Relaxed structures from a DFT study of S on As's site at the perfect screw dislocation in GaAs (F-43m)

They can include metastable forms and reference structures, such as a clean host or a free molecule. Learned potentials proposed many of the starting structures, and made any amorphous part.

The defect in the dipole's cell (As287Ga288S, charge -1), relaxed in r2SCAN:
576
Lattice="21.2493 -19.6576 2.0034 20.655 19.6576 -2.0062 0 0 16.0337" pbc="T T T"
Ga 30.107 10.228 -0.967
As 13.839 9.359 -0.765
As 27.779 9.455 -0.754
Ga 13.838 6.903 -0.687
As 25.472 6.172 -0.559
Ga 16.156 10.183 -0.603
Ga 23.128 10.258 -0.567
As 16.153 12.637 -0.57
Ga 25.432 13.559 -0.592
As 18.513 6.122 -0.507
Ga 20.825 6.962 -0.487
As 20.814 9.418 -0.531
As 23.117 12.716 -0.507
Ga 18.461 13.477 -0.476
Ga 18.543 3.669 -0.363
As 18.438 15.931 -0.332
Ga 20.736 16.785 -0.297
Ga 33.699 0.284 0.038
Ga 40.704 0.398 0.018
As 20.65 19.234 -0.036
Ga 5.787 0.485 0.112
As 25.7 -3.657 0.38
Ga 14.122 -2.956 0.381
As 5.687 2.925 0.384
Ga 28.01 -2.798 0.453
Ga 30.058 0.458 0.54
Ga 35.964 3.609 0.454
Ga 8.002 3.701 0.618
As 11.853 -3.883 0.693
As 33.673 2.742 0.662
As 8.009 6.166 0.729
As 30.411 -6.924 0.824
Ga 11.811 -6.3 0.775
Ga 31.285 6.948 0.914
As 10.337 9.408 0.971
As 31.291 9.409 0.989
As 9.46 -6.972 1.122
Ga 10.329 6.947 1.056
Ga 32.72 -6.116 1.188
As 28.938 6.256 1.232
Ga 12.67 10.177 1.2
As 32.703 -3.644 1.256
As 12.727 2.786 1.327
Ga 28.959 3.83 1.311
Ga 26.618 10.279 1.291
As 15.019 6.092 1.363
Ga 24.308 6.994 1.45
As 17.327 9.377 1.418
As 24.299 9.451 1.422
As 26.617 12.742 1.363
Ga 14.988 13.445 1.427
Ga 7.041 -2.767 1.528
Ga 15.032 3.635 1.514
As 21.994 6.153 1.525
Ga 17.335 6.921 1.472
Ga 19.64 10.215 1.473
As 19.63 12.67 1.521
Ga 21.938 13.513 1.521
As 4.741 -3.639 1.584
Ga 35.028 -2.924 1.593
As 26.666 2.904 1.596
As 10.712 -0.567 1.659
As 19.712 2.849 1.678
Ga 22.016 3.696 1.665
As 21.903 15.967 1.677
Ga 12.946 0.37 1.915
Ga 26.605 0.431 1.906
As 17.501 -0.454 2.018
As 34.951 -0.484 1.983
As 24.334 -0.397 1.988
Ga 2.274 0.438 2.002
Ga 19.795 0.401 1.96
Ga 37.247 0.375 2.032
As 6.958 -0.331 2.095
As 19.998 -16.809 2.295
Ga 22.301 -15.955 2.308
As 22.196 -3.693 2.283
Ga 17.571 -2.905 2.27
Ga 24.499 -2.837 2.317
As 22.28 -13.5 2.445
As 19.922 -6.989 2.44
Ga 22.232 -6.145 2.44
As 15.27 -3.753 2.402
As 37.175 2.818 2.399
Ga 4.53 3.732 2.406
Ga 17.621 -12.745 2.498
Ga 24.592 -12.66 2.515
As 17.619 -10.286 2.546
As 24.593 -10.202 2.543
Ga 19.931 -9.445 2.492
Ga 15.279 -6.208 2.539
As 15.309 -13.582 2.603
As 26.913 -6.898 2.597
As 29.267 -3.609 2.595
Ga 10.612 -2.914 2.613
Ga 26.907 -9.353 2.673
As 9.175 3.014 2.719
Ga 12.965 -9.481 2.763
As 12.969 -7.029 2.775
Ga 29.244 -6.077 2.769
Ga 32.479 3.654 2.763
As 32.473 6.117 2.856
Ga 29.964 0.657 3.03
Ga 30.113 10.248 3.045
Ga 9.075 0.609 3.066
As 11.524 6.109 3.129
As 33.926 -7.033 3.182
Ga 8.29 -6.1 3.19
Ga 11.524 3.643 3.225
Ga 31.578 -2.888 3.316
As 30.124 3.061 3.302
Ga 13.846 6.911 3.328
Ga 27.776 7.025 3.28
As 13.84 9.367 3.252
As 27.78 9.478 3.275
As 8.315 -3.628 3.363
Ga 16.159 10.183 3.407
Ga 23.125 10.25 3.443
As 16.156 12.636 3.441
Ga 25.429 13.548 3.41
As 18.506 6.111 3.502
As 25.465 6.189 3.453
Ga 20.82 6.954 3.52
As 20.811 9.41 3.477
As 23.115 12.707 3.5
Ga 18.465 13.478 3.535
As 36.233 -3.763 3.566
Ga 3.546 -2.833 3.648
As 16.218 2.812 3.582
Ga 18.532 3.655 3.649
Ga 25.485 3.733 3.573
Ga 38.528 -2.909 3.696
As 23.18 2.889 3.691
As 18.44 15.932 3.682
Ga 20.737 16.788 3.718
As 27.864 -0.327 3.924
As 38.478 -0.458 3.966
As 3.384 -0.393 3.988
As 20.943 -0.426 3.993
Ga 16.267 0.373 3.964
Ga 23.215 0.439 3.961
Ga 40.761 0.4 4.013
As 20.651 19.237 4.001
As 13.938 -0.481 4.067
Ga 5.651 0.441 4.074
Ga 33.899 0.365 4.084
As 23.476 -16.771 4.288
Ga 18.825 -15.998 4.336
As 18.734 -3.728 4.29
Ga 21.033 -2.875 4.257
As 31.653 -0.554 4.323
Ga 18.76 -6.181 4.438
As 25.691 -3.637 4.384
Ga 14.079 -2.926 4.388
Ga 27.996 -2.763 4.44
As 5.707 2.909 4.394
As 18.802 -13.541 4.479
As 25.76 -13.472 4.526
Ga 21.112 -12.697 4.459
As 21.105 -10.24 4.498
Ga 23.419 -9.398 4.531
As 16.452 -7.022 4.529
As 23.411 -6.941 4.47
Ga 35.986 3.63 4.467
Ga 16.456 -9.476 4.567
Ga 25.726 -6.094 4.556
Ga 14.142 -12.76 4.651
Ga 28.074 -12.65 4.694
As 14.145 -10.307 4.719
As 28.077 -10.199 4.698
As 11.746 -3.662 4.68
As 33.683 2.786 4.659
Ga 7.995 3.835 4.677
As 30.414 -6.964 4.834
Ga 11.76 -6.147 4.776
As 7.986 6.256 4.753
Ga 30.404 -9.417 4.924
Ga 31.278 6.947 4.922
As 10.341 9.412 4.983
As 31.287 9.408 4.995
As 9.452 -6.944 5.14
Ga 10.334 6.957 5.063
Ga 32.768 -6.29 5.175
As 32.811 -3.874 5.234
Ga 12.673 10.171 5.233
As 28.946 6.203 5.253
Ga 26.605 10.29 5.308
As 12.721 2.736 5.367
Ga 28.94 3.75 5.362
As 15.013 6.074 5.378
As 17.327 9.371 5.428
As 24.293 9.449 5.435
As 26.601 12.743 5.381
Ga 14.992 13.438 5.441
Ga 7.061 -2.809 5.503
Ga 15.03 3.61 5.536
As 21.988 6.155 5.537
Ga 17.331 6.913 5.483
Ga 24.3 6.991 5.466
Ga 19.642 10.212 5.483
As 19.635 12.67 5.53
Ga 21.946 13.516 5.53
As 4.747 -3.656 5.585
Ga 35.081 -2.96 5.582
As 26.634 2.93 5.595
Ga 9.039 0.557 5.673
As 19.711 2.85 5.688
Ga 22.016 3.701 5.676
As 21.916 15.972 5.684
Ga 19.779 0.4 5.949
Ga 26.672 0.483 5.866
As 17.496 -0.46 5.972
As 35.135 -0.513 5.958
As 6.83 -0.387 6.026
As 24.386 -0.381 5.986
Ga 37.377 0.371 6.024
Ga 12.852 0.33 6.132
Ga 2.285 0.439 6.054
As 20.01 -16.809 6.302
Ga 22.309 -15.96 6.314
As 22.203 -3.684 6.298
Ga 17.561 -2.909 6.268
Ga 24.505 -2.823 6.331
As 15.262 -3.76 6.385
As 37.196 2.807 6.398
Ga 4.529 3.731 6.39
As 22.286 -13.504 6.452
Ga 17.628 -12.736 6.509
Ga 24.596 -12.662 6.525
Ga 19.935 -9.439 6.504
As 19.926 -6.983 6.454
Ga 15.277 -6.214 6.536
Ga 22.237 -6.139 6.453
As 15.316 -13.568 6.619
As 17.623 -10.278 6.56
As 24.589 -10.208 6.551
As 26.9 -6.928 6.598
As 29.222 -3.659 6.569
Ga 12.96 -9.481 6.739
Ga 26.907 -9.384 6.674
As 12.96 -7.025 6.724
As 9.169 2.872 6.652
Ga 29.223 -6.114 6.766
Ga 10.61 -3.014 6.827
Ga 32.437 3.633 6.785
As 31.649 -0.597 6.895
As 32.457 6.102 6.861
Ga 31.566 -3.026 7.115
As 10.696 -0.588 7.083
As 11.507 6.106 7.135
Ga 30.106 10.235 7.055
As 33.93 -7.044 7.231
Ga 8.269 -6.107 7.213
Ga 11.479 3.644 7.202
As 30.111 2.901 7.313
Ga 13.839 6.896 7.339
Ga 27.77 7.027 7.275
As 13.841 9.35 7.269
As 27.774 9.473 7.277
As 8.272 -3.649 7.404
Ga 16.158 10.177 7.418
Ga 25.432 13.558 7.43
As 18.514 6.122 7.514
As 25.465 6.182 7.465
Ga 20.825 6.962 7.534
As 20.814 9.418 7.491
Ga 23.128 10.259 7.455
As 16.156 12.63 7.454
As 23.117 12.716 7.514
Ga 18.465 13.474 7.543
As 36.236 -3.769 7.587
As 16.243 2.817 7.602
Ga 25.489 3.725 7.613
Ga 38.529 -2.913 7.712
Ga 3.562 -2.826 7.653
As 23.18 2.888 7.703
Ga 18.544 3.669 7.66
As 18.441 15.926 7.693
Ga 20.738 16.783 7.724
As 27.736 -0.398 7.925
Ga 33.798 0.31 7.882
As 38.463 -0.467 8.015
As 3.488 -0.382 8.011
As 20.928 -0.42 7.999
Ga 16.429 0.381 7.973
Ga 23.222 0.437 7.958
Ga 40.738 0.399 8.043
As 20.655 19.232 7.996
As 14.187 -0.503 8.057
Ga 5.789 0.485 8.132
Ga 29.934 0.576 8.179
As 23.474 -16.768 8.303
Ga 18.837 -15.994 8.344
As 18.723 -3.721 8.298
Ga 21.026 -2.869 8.266
Ga 18.752 -6.177 8.448
As 25.691 -3.658 8.391
Ga 14.123 -2.954 8.4
As 5.687 2.925 8.403
As 18.808 -13.54 8.486
As 25.763 -13.471 8.539
Ga 21.116 -12.698 8.465
As 21.107 -10.243 8.506
Ga 23.42 -9.402 8.541
As 16.44 -7.016 8.54
As 23.41 -6.948 8.48
Ga 28.003 -2.81 8.46
Ga 35.973 3.596 8.457
Ga 16.445 -9.474 8.578
Ga 25.725 -6.11 8.563
As 33.665 2.725 8.63
Ga 8.003 3.701 8.636
Ga 14.128 -12.752 8.662
Ga 28.07 -12.63 8.739
As 14.124 -10.287 8.727
As 28.076 -10.182 8.724
As 11.854 -3.881 8.712
As 8.009 6.167 8.748
As 30.408 -6.953 8.838
Ga 11.812 -6.297 8.794
Ga 30.409 -9.412 8.937
Ga 31.287 6.947 8.934
As 10.335 9.409 8.994
As 31.291 9.407 9.007
As 9.46 -6.966 9.142
Ga 10.329 6.948 9.076
Ga 32.733 -6.193 9.175
As 32.748 -3.735 9.197
As 28.945 6.235 9.248
Ga 12.664 10.191 9.226
As 12.727 2.787 9.346
Ga 28.974 3.806 9.34
Ga 26.617 10.281 9.323
As 15.018 6.094 9.389
As 17.326 9.378 9.441
As 24.298 9.453 9.445
As 26.617 12.743 9.388
Ga 14.98 13.452 9.44
Ga 7.042 -2.767 9.548
Ga 15.031 3.636 9.537
As 21.994 6.154 9.548
Ga 17.334 6.923 9.493
Ga 24.306 6.996 9.476
Ga 19.639 10.217 9.494
As 19.627 12.671 9.544
Ga 21.936 13.514 9.542
As 4.741 -3.639 9.606
Ga 35.054 -2.936 9.577
As 26.676 2.896 9.602
As 10.712 -0.566 9.677
As 19.715 2.849 9.702
Ga 22.02 3.697 9.692
As 21.9 15.967 9.7
As 34.918 -0.498 9.922
Ga 12.945 0.372 9.934
Ga 26.639 0.424 9.931
As 17.504 -0.454 10.044
As 24.359 -0.395 10.006
Ga 2.277 0.438 10.027
Ga 19.798 0.402 9.995
Ga 37.23 0.358 10.018
As 6.958 -0.331 10.115
As 20.007 -16.809 10.317
Ga 22.307 -15.953 10.328
As 22.203 -3.691 10.302
Ga 17.572 -2.905 10.292
Ga 24.508 -2.836 10.341
As 15.27 -3.753 10.421
As 37.16 2.799 10.412
Ga 4.531 3.735 10.425
As 22.283 -13.498 10.464
Ga 17.62 -12.75 10.513
Ga 24.594 -12.658 10.534
Ga 19.931 -9.446 10.509
As 19.923 -6.989 10.458
Ga 22.235 -6.143 10.459
As 15.305 -13.593 10.615
As 17.618 -10.29 10.563
As 24.594 -10.2 10.561
As 26.915 -6.898 10.611
Ga 15.279 -6.208 10.558
As 29.262 -3.616 10.59
Ga 10.612 -2.913 10.632
Ga 26.909 -9.352 10.689
Ga 30.08 0.563 10.681
As 9.175 3.016 10.738
Ga 12.965 -9.483 10.783
As 12.969 -7.031 10.794
Ga 29.248 -6.085 10.779
Ga 32.478 3.628 10.768
As 32.475 6.094 10.865
Ga 9.076 0.611 11.085
As 11.522 6.115 11.149
Ga 30.113 10.24 11.065
As 33.912 -7.014 11.215
Ga 8.29 -6.1 11.212
Ga 31.602 -2.945 11.18
Ga 11.524 3.647 11.245
As 30.161 2.938 11.281
Ga 13.841 6.925 11.349
Ga 27.791 6.995 11.306
As 13.831 9.387 11.278
As 27.786 9.455 11.295
As 8.316 -3.628 11.383
Ga 16.153 10.195 11.426
Ga 25.427 13.55 11.43
As 18.506 6.112 11.521
As 25.473 6.179 11.471
Ga 20.819 6.956 11.54
As 20.81 9.412 11.497
Ga 23.124 10.251 11.463
As 16.143 12.649 11.462
As 23.114 12.708 11.519
As 36.214 -3.756 11.584
As 16.219 2.811 11.601
Ga 25.506 3.721 11.592
Ga 18.454 13.485 11.553
Ga 38.512 -2.908 11.712
Ga 3.544 -2.833 11.669
S 31.718 -0.688 11.711
As 23.197 2.883 11.711
Ga 18.532 3.656 11.668
As 18.422 15.939 11.703
Ga 20.722 16.79 11.736
As 28.003 -0.327 11.884
As 38.435 -0.46 11.981
As 3.385 -0.393 12.011
As 20.974 -0.424 12.018
Ga 33.821 0.302 12.044
Ga 16.264 0.372 11.985
Ga 23.26 0.433 11.997
Ga 40.728 0.397 12.03
As 20.632 19.238 12.015
As 13.935 -0.482 12.086
Ga 5.652 0.443 12.094
As 23.478 -16.77 12.309
As 18.741 -3.729 12.309
Ga 21.042 -2.874 12.278
Ga 18.814 -16.006 12.352
As 25.719 -3.629 12.397
Ga 14.078 -2.928 12.406
As 5.709 2.911 12.412
As 18.795 -13.548 12.496
As 25.762 -13.469 12.544
Ga 21.107 -12.699 12.477
As 21.105 -10.242 12.515
Ga 23.42 -9.395 12.549
As 16.453 -7.026 12.547
As 23.418 -6.938 12.487
Ga 18.762 -6.183 12.457
Ga 28.035 -2.754 12.467
Ga 35.942 3.582 12.485
Ga 16.454 -9.482 12.585
Ga 25.736 -6.086 12.574
Ga 14.141 -12.774 12.668
Ga 28.075 -12.643 12.713
As 14.144 -10.319 12.736
As 28.079 -10.19 12.716
As 11.745 -3.664 12.697
As 33.627 2.723 12.675
Ga 7.997 3.84 12.695
Ga 11.759 -6.151 12.794
As 7.988 6.263 12.77
Ga 30.404 -9.398 12.942
As 30.411 -6.942 12.853
Ga 31.285 6.921 12.942
As 10.337 9.429 13
As 31.289 9.388 13.01
Ga 10.334 6.97 13.08
As 9.452 -6.951 13.158
Ga 32.744 -6.193 13.188
Ga 12.659 10.221 13.248
As 32.743 -3.762 13.253
As 28.972 6.125 13.259
Ga 26.608 10.284 13.32
As 12.72 2.737 13.383
Ga 28.994 3.644 13.408
As 15.013 6.076 13.391
As 17.324 9.376 13.442
As 24.295 9.444 13.45
As 26.602 12.738 13.395
Ga 7.06 -2.808 13.521
Ga 17.329 6.917 13.498
Ga 24.304 6.985 13.481
Ga 19.639 10.217 13.498
As 19.631 12.674 13.545
Ga 14.974 13.463 13.461
Ga 21.942 13.519 13.545
As 4.747 -3.654 13.604
Ga 35.043 -2.933 13.592
As 26.66 2.911 13.613
Ga 15.028 3.611 13.551
As 21.99 6.153 13.552
Ga 9.04 0.559 13.691
As 19.716 2.848 13.703
Ga 22.022 3.698 13.689
As 21.911 15.975 13.698
Ga 26.817 0.472 13.886
As 17.501 -0.462 13.985
As 35.007 -0.51 14.007
As 6.832 -0.387 14.044
As 24.484 -0.378 14.005
Ga 37.275 0.347 14.028
Ga 19.786 0.398 13.962
Ga 12.849 0.33 14.148
Ga 2.271 0.439 14.069
As 19.997 -16.812 14.32
Ga 22.3 -15.961 14.331
As 22.219 -3.682 14.314
Ga 17.562 -2.911 14.283
Ga 24.529 -2.823 14.348
As 15.263 -3.763 14.4
As 37.167 2.792 14.421
Ga 4.527 3.733 14.405
As 22.284 -13.504 14.469
Ga 17.611 -12.755 14.526
Ga 24.596 -12.657 14.542
Ga 19.93 -9.445 14.521
As 19.928 -6.986 14.47
Ga 22.242 -6.138 14.469
As 15.296 -13.603 14.637
As 17.616 -10.292 14.576
As 24.593 -10.202 14.568
As 26.915 -6.909 14.617
Ga 15.276 -6.218 14.552
As 29.262 -3.601 14.598
Ga 26.913 -9.368 14.692
As 12.959 -7.033 14.74
As 9.17 2.874 14.668
Ga 12.959 -9.49 14.757
Ga 29.236 -6.06 14.784
Ga 10.609 -3.015 14.843
Ga 32.394 3.594 14.855
As 32.456 6.075 14.885
As 31.649 -0.383 15.036
As 10.694 -0.589 15.1
As 11.508 6.109 15.148
Ga 8.269 -6.109 15.229
Ga 31.578 -2.781 15.181
Ga 11.48 3.646 15.217
As 33.899 -6.979 15.252
Ga 27.784 7.002 15.269
As 8.272 -3.651 15.42
As 30.106 2.803 15.415
As 36.2 -3.747 15.61
As 16.243 2.815 15.613
Ga 25.498 3.713 15.627
Ga 38.499 -2.905 15.733
Ga 3.559 -2.824 15.668
As 23.185 2.884 15.714
As 38.418 -0.458 16.021
As 3.484 -0.38 16.022
As 20.944 -0.42 16.003
As 27.825 -0.38 16.021
Ga 16.427 0.379 15.982
Ga 23.248 0.431 15.952
As 14.186 -0.505 16.07
As 23.47 -16.767 16.318
As 18.726 -3.722 16.312
Ga 21.03 -2.87 16.277
Ga 18.811 -16.004 16.36
As 18.798 -13.548 16.503
Ga 21.108 -12.703 16.481
As 21.105 -10.247 16.522
As 23.411 -6.949 16.497
Ga 18.752 -6.179 16.462
As 25.764 -13.468 16.555
Ga 16.442 -9.479 16.593
Ga 23.418 -9.403 16.557
As 16.44 -7.02 16.555
Ga 25.726 -6.107 16.58
Ga 14.119 -12.766 16.681
As 14.122 -10.296 16.743
As 28.079 -10.172 16.742
Ga 28.071 -12.622 16.756
Ga 30.41 -9.388 16.954
